Computed properties of Mg4Bi3 (I-43d)

The starting structure is a guess, made by putting other elements into another crystal's structure, and relaxing or resizing it with learned potentials.

Our DFT code relaxed the cell in r2SCAN, with our DFT code's soft PAW datasets, plane waves to 500 eV, Gaussian smearing of 0.1 eV. A copy was also relaxed with PBEsol (our DFT code), r2SCAN+SOC (our DFT code) and the machine-learned potential PET-OMat-S.

Computing times, on virtual CPUs of a shared AMD EPYC server
Method | k-points | One run
r2SCAN (our DFT code) | 5×5×5 | 67 s on 1 CPU
r2SCAN (VASP) | 5×5×5 | not given
PBEsol (our DFT code) | 5×5×5 | 43 s on 1 CPU
r2SCAN+SOC (our DFT code) | 5×5×5 | 2 min on 2 CPUs
HSE06 (our DFT code) | 5×5×5 | 2.6 min on 8 CPUs
PET-OMat-S | n/a | under 1 s on 1 CPU
One run is the wall time to compute the 14-atom cell from scratch, at fixed geometry with those k-points, plus any analysis of its bands, orbitals and charges, which differs between methods.

The density of states is a broadened average over interpolated bands, and can be 20% or more from the value at the Fermi level itself.

The crystal is cubic (I-43d). Its primitive cell in extended XYZ format, in Å:
14
Lattice="-4.4928 4.4928 -4.4928 4.4928 4.4928 4.4928 4.4928 -4.4928 -4.4928" pbc="T T T"
Mg 1.496 -1.496 -5.989
Mg 0.751 3.742 -3.742
Mg 1.496 1.496 1.496
Mg 0.751 5.243 -0.751
Mg 2.997 1.496 -1.496
Mg -0.751 0.751 -3.742
Mg 2.997 -1.496 -2.997
Mg 3.742 3.742 3.742
Bi 4.493 2.246 1.123
Bi 2.246 1.123 -4.493
Bi 0 2.246 -1.123
Bi -2.246 3.37 -4.493
Bi 3.37 4.493 -2.246
Bi 5.616 0 -2.246

Formation energy (eV/atom): r2SCAN gives −0.207, PBEsol gives −0.195, r2SCAN+SOC gives −0.213, PET-OMat-S gives −0.137
Bulk modulus (GPa): PBEsol gives 46
Density of states within 0.4 eV of E_F (states/eV per atom): r2SCAN gives 0.48, PBEsol gives 0.50, r2SCAN+SOC gives 0.39

r2SCAN-L in the program VASP has no result, as it failed a test of convergence.

At 0 K, PET-OMat-S finds almost no stiffness against one strain.